Relaxed surfaces of Sr5Bi3O (I4/mcm)

Miller indices refer to the conventional cell with roughly a = 8.9 Å, c = 15.5 Å. A slab's termination, or an adsorbate's site, needn't be the most stable one. Unless it was free, the lattice is the bulk crystal's, which may come from another functional.

A (314) slab (36 Bi, 12 O and 60 Sr atoms, net moment 0.8 μB), relaxed in r2SCAN+rVV10 with the first 51 atoms held:
108
Lattice="9.8695 0 0 -1.9848 26.7586 0 0 0 30.0491" pbc="T T F"
Bi 3.108 21.734 12.035
Bi 2.964 4.943 12.207
Sr 0 11.633 12.207
Bi 6.906 18.322 12.207
Sr 3.942 25.012 12.207
Bi 6.762 1.531 12.38
Sr 0.155 23.481 12.618
Bi 7.898 6.174 12.684
Sr 3.302 1.339 12.877
Sr -0.155 3.215 13.127
O 0.992 1.162 13.334
Sr 4.919 7.871 13.282
O 4.935 14.541 13.334
Sr 1.008 7.831 13.386
Sr 6.082 12.487 13.542
Sr 2.625 14.364 13.791
Bi 7.898 9.528 13.984
Sr 3.788 18.98 14.051
Bi -0.834 14.171 14.288
Sr 5.927 4.07 14.461
Bi 2.964 10.76 14.461
Sr 0 17.449 14.461
Bi 6.906 24.139 14.461
Bi 0.834 20.727 14.634
Sr 6.082 15.918 14.871
Bi 1.971 25.37 14.938
Sr 7.245 20.534 15.131
Sr 3.788 22.411 15.38
Sr 0.977 0.309 15.536
Sr 6.935 0.268 15.64
O 0.992 6.978 15.588
O 4.935 20.357 15.588
Sr 2.14 4.925 15.796
Sr 8.552 6.801 16.045
Bi 3.956 1.966 16.238
Sr -0.155 11.417 16.305
Bi 5.093 6.608 16.542
Bi 8.891 3.197 16.715
Sr 5.927 9.886 16.715
Bi 2.964 16.576 16.715
Sr 0 23.266 16.715
Bi 6.762 13.164 16.888
Sr 2.14 8.355 17.125
Bi 7.898 17.807 17.192
Sr 3.302 12.972 17.385
Sr -0.155 14.848 17.634
O 0.992 12.794 17.842
Sr 4.919 19.504 17.79
O 4.935 26.174 17.842
Sr 1.008 19.464 17.894
Sr 6.082 24.12 18.049
Sr 0.353 0.03 7.932
O 5.031 2.769 9.035
Sr 6.135 0.757 9.076
Sr -0.598 23.249 9.089
Bi 9.295 2.82 9.18
Bi 6.2 24.577 9.233
Sr 2.826 2.746 9.415
Sr 3.691 7.39 9.816
Bi 0.957 9.102 10.032
Bi 0.982 26.045 10.032
Sr 0.144 5.884 10.13
Bi 6.901 12.56 10.285
Sr 4.251 19.206 10.267
Sr 6.305 4.064 10.396
Bi 1.893 14.114 10.356
Sr 7.311 9.271 10.662
Sr 3.789 10.947 10.896
O 4.965 8.815 11.008
O -0.935 22.062 10.997
Sr 4.974 15.178 11.118
Sr -1.07 15.295 11.084
Sr 0.06 19.962 11.447
Bi 1.986 17.049 11.476
Sr 6.602 22.159 11.562
Sr 7.669 26.659 11.742
Sr 2.628 26.051 18.303
Sr 5.947 3.876 18.535
Bi 8.001 21.103 18.629
Bi 8.836 9.059 18.777
Bi -0.854 25.838 18.752
Bi 3.16 5.736 18.972
Bi 3.01 22.371 19.008
Sr 2.092 2.448 19.064
Sr 5.98 15.61 19.197
Sr 8.122 0.756 19.491
Bi 3.98 10.315 19.577
Sr 9.356 5.539 19.694
Sr 5.982 7.434 19.862
Sr 1.004 11.943 20.024
Sr 7.03 11.904 20.066
O 7.026 5.326 20.226
O 1.009 18.468 20.169
Sr 2.177 16.324 20.302
Sr -1.327 18.027 20.533
Bi 4.07 13.208 20.738
Sr 0.121 23.38 20.769
Bi 4.962 1.49 20.884
Bi -0.909 14.713 20.882
Sr 5.844 21.527 21.073
Bi 5.04 18.27 21.155
Sr 2.291 19.894 21.353
Bi 6.921 24.667 21.466
Bi 0.128 2.945 21.66
Sr 3.484 25.144 22.005
Sr 1.932 0.012 22.078
Sr 6.914 3.888 22.071
O 1.258 24.843 22.08

A (312) slab (24 Bi, 8 O and 40 Sr atoms, net moment 2 μB), relaxed in r2SCAN+rVV10 with the first 30 atoms held:
72
Lattice="9.8695 0 0 -3.9696 23.0111 0 0 0 25.8829" pbc="T T F"
Sr 2.14 1.222 11.064
Bi -1.15 20.82 11.076
Bi 5.914 16.954 11.43
Sr 5.26 20.372 11.365
Sr 5.927 2.702 11.631
O 4.935 8.454 11.631
Sr 3.942 14.207 11.631
O 2.95 19.96 11.631
Bi 1.971 11.461 11.832
Sr 2.625 8.043 11.897
Sr -0.155 4.181 12.199
Bi -0.834 7.595 12.186
Sr 1.803 21.744 12.67
Bi 8.891 0.671 12.941
Bi 6.906 12.176 12.941
Sr 2.934 17.976 12.911
Sr -0.977 17.882 12.972
Sr 0.155 14.115 13.213
Bi 6.762 5.252 13.697
Sr 6.082 8.666 13.684
Sr 3.302 4.804 13.986
Bi 3.956 1.387 14.051
O 0.992 4.393 14.252
Sr 0 10.145 14.252
O -0.992 15.898 14.252
Sr -1.985 21.651 14.252
Sr 6.567 15.486 14.518
Bi 5.914 18.904 14.453
Sr 3.788 11.625 14.819
Bi 3.108 15.038 14.807
Bi 5.12 20.103 7.972
Sr 1.273 3.126 8.116
Sr -2.049 22.106 8.11
Bi 4.783 13.515 8.455
Sr 4.063 16.748 8.591
Sr 1.35 13.219 8.762
O 0.944 1.023 8.932
Bi 8.107 4.114 9.045
Bi 1.949 9.844 9.102
Sr -2.014 18.239 9.133
Sr 8.433 0.66 9.209
Sr 0.341 6.719 9.242
O -0.748 12.726 9.425
Bi 4.969 0.197 9.461
Sr 1.955 19.889 9.551
Sr -2.259 14.274 9.995
Bi 0.938 16.448 10.27
Sr -0.994 10.751 10.426
Bi 2.937 4.743 10.527
Sr 4.899 10.584 10.463
Sr 5.954 6.524 10.623
Sr -0.027 6.323 15.26
Sr 1.028 2.263 15.42
Bi 2.99 8.105 15.356
Sr 6.921 2.096 15.457
Bi 1.019 19.411 15.613
Sr 4.216 21.585 15.888
Sr 0.002 15.97 16.332
Bi 0.958 12.65 16.422
O 6.675 0.121 16.458
Sr 5.586 6.128 16.641
Sr 7.364 12.187 16.674
Sr 3.971 17.62 16.75
Bi 3.979 3.003 16.781
Bi 7.69 8.733 16.838
O 4.983 11.824 16.951
Sr 0.607 22.639 17.121
Sr -2.105 19.111 17.292
Bi -2.825 22.344 17.428
Sr 4.654 9.721 17.767
Sr 4.006 13.752 17.773
Bi 6.707 15.755 17.911

A (301) slab (48 Bi, 16 O and 80 Sr atoms), relaxed in r2SCAN+rVV10 with the first 62 atoms held:
144
Lattice="17.643 0 0 -4.4108 23.3654 0 0 0 28.6207" pbc="T T F"
Sr -1.301 16.638 12.031
Sr 7.521 16.638 12.031
O 0 22.94 12.145
Bi 4.411 22.94 12.145
O 8.822 22.94 12.145
Bi 13.232 22.94 12.145
Sr 3.11 5.878 12.258
Sr 11.931 5.878 12.258
Sr 1.301 13.73 12.59
Sr 10.122 13.73 12.59
Bi 5.683 3.571 12.672
Bi 14.504 3.571 12.672
Sr 4.411 19.185 12.867
Sr 13.232 19.185 12.867
Sr 3.11 1.274 13.143
Sr 11.931 1.274 13.143
Bi -1.272 11.434 13.061
Bi 7.55 11.434 13.061
Sr 1.301 9.127 13.475
Sr 10.122 9.127 13.475
O 0 15.43 13.588
Bi 4.411 15.43 13.588
O 8.822 15.43 13.588
Bi 13.232 15.43 13.588
Sr 1.301 21.732 13.702
Sr 10.122 21.732 13.702
Sr 7.521 6.219 14.034
Sr 16.342 6.219 14.034
Bi -1.272 19.425 14.115
Bi 7.55 19.425 14.115
Sr 4.411 11.674 14.31
Sr 13.232 11.674 14.31
Bi 1.272 3.923 14.505
Bi 10.093 3.923 14.505
Sr 1.301 17.129 14.586
Sr 10.122 17.129 14.586
Sr 7.521 1.616 14.919
Sr 16.342 1.616 14.919
O 0 7.919 15.032
Bi 4.411 7.919 15.032
O 8.822 7.919 15.032
Bi 13.232 7.919 15.032
Sr -1.301 14.221 15.145
Sr 7.521 14.221 15.145
Sr -3.11 22.074 15.478
Sr 5.712 22.074 15.478
Bi 1.272 11.914 15.559
Bi 10.093 11.914 15.559
Sr 4.411 4.163 15.754
Sr 13.232 4.163 15.754
Bi 3.139 19.778 15.949
Bi 11.96 19.778 15.949
Sr -1.301 9.618 16.03
Sr 7.521 9.618 16.03
Sr -3.11 17.47 16.363
Sr 5.712 17.47 16.363
O 0 0.408 16.476
Bi 4.411 0.408 16.476
O 8.822 0.408 16.476
Bi 13.232 0.408 16.476
Sr 1.301 6.71 16.589
Sr 10.122 6.71 16.589
Sr -2.713 15.477 7.987
Sr 6.109 15.477 7.987
Sr 2.993 12.964 8.423
Sr 11.814 12.964 8.423
Bi 5.399 10.561 8.527
Bi 14.221 10.561 8.527
Sr 0.165 17.993 8.719
Sr 8.987 17.993 8.719
O 4.45 14.557 9.247
O 13.272 14.557 9.247
Sr 2.968 8.239 9.305
Sr 11.789 8.239 9.305
Bi 0.169 14.574 9.366
Bi 8.991 14.574 9.366
Bi -2.976 18.444 9.478
Bi 5.845 18.444 9.478
Sr 5.992 5.682 9.863
Sr 14.813 5.682 9.863
Sr -0.298 10.771 9.95
Sr 8.523 10.771 9.95
Bi 3.763 3.137 10.219
Bi 12.585 3.137 10.219
Sr 3.336 16.358 10.402
Sr 12.157 16.358 10.402
O 4.425 7.141 10.697
O 13.246 7.141 10.697
Sr 5.927 0.568 10.754
Sr 14.749 0.568 10.754
Bi 0.057 7.111 10.832
Bi 8.878 7.111 10.832
Sr 5.655 13.227 10.904
Sr 14.476 13.227 10.904
Bi 2.958 11.057 11.164
Bi 11.78 11.057 11.164
Sr -1.436 21.198 11.245
Sr 7.386 21.198 11.245
Sr 0.283 3.234 11.414
Sr 9.105 3.234 11.414
Bi 1.446 19.039 11.408
Bi 10.267 19.039 11.408
Sr 5.643 8.916 11.759
Sr 14.464 8.916 11.759
Bi 7.57 4.292 16.935
Bi 16.392 4.292 16.935
Sr 3.164 14.465 16.852
Sr 11.986 14.465 16.852
Sr -0.295 20.165 17.152
Sr 8.527 20.165 17.152
Sr 1.473 2.151 17.423
Sr 10.295 2.151 17.423
Bi 5.808 12.313 17.571
Bi 14.629 12.313 17.571
Sr 3.21 9.928 17.739
Sr 12.031 9.928 17.739
Bi -0.008 16.231 17.776
Bi 8.814 16.231 17.776
O 4.403 16.232 17.934
O 13.224 16.232 17.934
Sr 2.893 22.811 17.865
Sr 11.715 22.811 17.865
Sr 5.76 6.854 18.33
Sr 14.582 6.854 18.33
Bi -3.773 20.221 18.397
Bi 5.048 20.221 18.397
Sr 0.371 12.444 18.674
Sr 9.192 12.444 18.674
Sr 2.833 17.707 18.735
Sr 11.655 17.707 18.735
Bi 3.25 4.736 18.823
Bi 12.072 4.736 18.823
Bi 0.02 8.994 19.157
Bi 8.842 8.994 19.157
Sr -2.861 15.232 19.298
Sr 5.96 15.232 19.298
O 4.435 8.6 19.433
O 13.257 8.6 19.433
Bi 3.762 12.733 19.884
Bi 12.584 12.733 19.884
Sr 5.929 10.154 20.235
Sr 14.75 10.154 20.235
Sr 2.662 7.433 20.448
Sr 11.483 7.433 20.448

A (211) slab (36 Bi, 12 O and 60 Sr atoms), relaxed in r2SCAN+rVV10 with the first 40 atoms held:
108
Lattice="15.9074 0 0 2.4291 19.5891 0 0 0 26.5674" pbc="T T F"
Bi 13.274 1.167 11.227
Bi 14.488 10.962 11.227
Bi 10.302 8.654 11.52
Bi 11.516 18.449 11.52
Sr 7.338 7.035 11.778
Sr 8.553 16.83 11.778
Bi 4.374 5.416 12.036
Bi 5.589 15.211 12.036
Bi 16.095 3.108 12.329
Bi 17.31 12.903 12.329
Sr 1.099 6.481 12.539
Sr 2.314 16.276 12.539
Bi 9.177 3.821 12.733
O 1.83 8.718 12.733
Bi 10.391 13.615 12.733
O 3.045 18.513 12.733
Sr 12.836 4.197 12.883
Sr 14.051 13.992 12.883
Sr 6.941 0.956 13.323
Sr 8.155 10.75 13.323
Sr 11.015 0.607 13.688
Sr 3.353 2.541 13.71
Sr 3.985 8.467 13.666
Sr 12.23 10.401 13.688
Sr 4.568 12.336 13.71
Sr 5.199 18.261 13.666
Sr 15.09 0.257 14.053
Sr 16.304 10.052 14.053
Sr 10.409 6.81 14.493
Sr 11.624 16.605 14.493
O 5.508 2.29 14.643
Bi 14.069 7.187 14.643
O 6.722 12.084 14.643
Bi 15.283 16.981 14.643
Sr 6.239 4.527 14.837
Sr 7.453 14.321 14.837
Bi 7.15 7.899 15.047
Bi 8.365 17.694 15.047
Bi 2.964 5.591 15.34
Bi 4.178 15.386 15.34
Bi 16.042 1.864 7.81
Bi 17.257 11.658 7.81
Sr 14.908 9.4 8.046
Sr 16.122 19.195 8.046
Bi 7.262 6.159 8.558
Bi 11.503 8.497 8.593
Bi 8.476 15.954 8.558
Bi 12.718 18.291 8.593
Sr 8.191 9.524 8.792
Sr 9.405 19.318 8.792
Bi 16.647 6.817 9.219
Sr 4.271 7.407 9.212
Bi 17.862 16.612 9.219
Sr 5.486 17.201 9.212
O 7.827 1.754 9.332
O 9.041 11.548 9.332
Sr 14.391 4.239 9.484
Sr 15.606 14.033 9.484
Sr 2.333 3.629 9.738
Sr 3.547 13.423 9.738
Sr 9.965 1.729 9.969
Sr 10.507 5.669 9.999
Sr 11.179 11.523 9.969
Sr 11.722 15.463 9.999
Sr 6.518 3.364 10.181
Sr 7.732 13.159 10.181
Sr 0.651 0.088 10.71
Sr 1.865 9.883 10.71
O 12.732 5.327 10.797
O 13.947 15.121 10.797
Bi 4.23 0.487 10.947
Bi 5.445 10.282 10.947
Sr 13.585 7.528 11.127
Sr 14.8 17.323 11.127
Sr 15.921 4.021 15.557
Sr 17.136 13.816 15.557
Bi 12.912 2.38 15.868
Bi 14.127 12.174 15.868
Sr 9.62 3.343 16.333
Bi 10.012 9.749 16.315
Sr 10.834 13.138 16.333
Bi 11.226 19.543 16.315
Bi 2.052 0.678 16.596
Bi 3.267 10.472 16.596
Sr 5.627 1.269 16.706
O 10.463 5.566 16.655
Sr 6.842 11.064 16.706
O 11.677 15.36 16.655
Sr 12.76 5.302 17.288
Sr 16.615 7.574 17.327
Sr 13.286 9.357 17.306
Sr 13.975 15.097 17.288
Sr 17.829 17.369 17.327
Sr 14.5 19.152 17.306
Sr 4.853 7.311 17.388
Sr 6.067 17.105 17.388
Sr 8.837 6.758 17.777
Sr 10.052 16.552 17.777
O 15.353 9.28 18.149
O 16.568 19.074 18.149
Sr 2.966 3.751 18.196
Bi 6.51 4.343 18.226
Sr 4.181 13.546 18.196
Bi 7.725 14.137 18.226
Sr 15.151 1.49 18.439
Sr 16.366 11.285 18.439
Bi 15.77 4.783 18.892
Bi 16.984 14.577 18.892

A (103) slab (36 Bi, 12 O and 60 Sr atoms, net moment 0.3 μB), relaxed in r2SCAN+rVV10 with the first 38 atoms held:
108
Lattice="15.9074 0 0 -4.892 16.9512 0 0 0 28.6437" pbc="T T F"
Sr 3.661 1.056 12.115
Sr 1.215 9.532 12.115
Sr 15.493 1.235 12.588
Sr 13.047 9.71 12.588
Bi 3.143 6.821 12.751
Bi 0.697 15.297 12.751
Sr 9.178 4.003 12.944
Sr 6.732 12.478 12.944
Bi 12.837 3.705 13.218
O 11.614 7.943 13.218
Bi 10.391 12.18 13.218
O 9.168 16.418 13.218
Sr -0.132 5.907 13.493
Sr -2.578 14.382 13.493
Bi 5.919 3.032 13.685
Bi 3.473 11.507 13.685
Sr 11.906 0.199 13.849
Sr 9.46 8.675 13.849
Sr 6.107 6.353 14.322
Sr 3.661 14.829 14.322
Sr 2.753 4.031 14.795
Sr 0.307 12.507 14.795
Bi 8.74 1.199 14.958
Bi 6.294 9.674 14.958
Sr 12.345 6.8 15.151
Sr 9.899 15.275 15.151
Bi 1.822 0.526 15.425
O 0.599 4.764 15.425
Bi -0.624 9.001 15.425
O -1.847 13.239 15.425
Sr 5.481 0.228 15.7
Sr 3.035 8.703 15.7
Bi 9.07 5.885 15.893
Bi 6.624 14.36 15.893
Sr -0.834 2.996 16.056
Sr -3.28 11.472 16.056
Sr 10.999 3.174 16.529
Sr 8.553 11.65 16.529
Bi 11.88 2.449 7.656
Sr 7.602 15.858 7.759
Sr 5.623 7.617 8.285
Bi 9.039 12.913 8.304
Sr 3.147 16.199 8.284
Sr 2.029 1.672 8.696
Sr -0.275 10.235 8.654
O 4.284 6.057 8.948
O 1.849 14.577 8.947
Bi 5.609 1.591 8.995
Bi 3.162 10.001 9.014
Sr 8.663 3.583 9.066
Bi 12.376 9.19 9.116
Bi 14.545 0.902 9.155
Sr 5.95 12.187 9.238
Sr 2.17 6.688 9.513
Sr -0.279 15.204 9.526
Sr 14.332 4.105 9.864
Sr 12.026 12.64 9.862
Bi -1.18 7.496 10.367
Sr 8.926 10.321 10.408
Bi -3.502 15.976 10.516
Sr 4.957 4.629 10.645
Sr 11.335 1.631 10.719
Sr 2.472 13.144 10.654
Bi 7.944 6.799 10.92
Bi 5.472 15.283 10.886
O 9.207 2.581 11.033
O 6.765 11.006 11.044
Bi 1.557 3.715 11.241
Sr 11.48 6.688 11.243
Bi -0.805 12.167 11.283
Sr 9.204 15.027 11.25
Sr 7.659 0.862 11.722
Sr 5.273 9.288 11.736
Sr 7 3.368 16.921
Sr 4.494 11.894 16.908
Bi 13.102 0.516 17.403
Sr 0.563 6.155 17.394
Bi 10.572 9.015 17.361
Sr -1.713 14.493 17.401
O 5.452 1.649 17.611
O 3.002 10.176 17.6
Bi 1.823 14.383 17.724
Bi 4.295 5.899 17.757
Sr 3.324 2.6 17.924
Sr 7.295 8.038 17.99
Sr 4.81 16.553 17.999
Bi 13.269 5.205 18.128
Sr 0.841 10.861 18.236
Bi 10.947 13.686 18.277
Sr 0.327 0.126 18.779
Sr -2.259 8.542 18.782
Sr 10.046 5.977 19.117
Sr 7.597 14.494 19.131
Sr 3.817 8.995 19.406
Bi 0.114 3.328 19.489
Bi -2.609 11.991 19.528
Sr 5.996 0.647 19.577
Bi 9.05 2.639 19.649
Bi 6.605 11.181 19.63
O 7.919 6.605 19.696
O 5.483 15.125 19.696
Sr 12.63 2.559 19.948
Sr 10.042 10.947 19.99
Bi 0.728 8.269 20.34
Sr 6.62 4.982 20.36
Sr 4.144 13.565 20.358
Sr 2.165 5.323 20.885
Bi 2.779 1.782 20.988
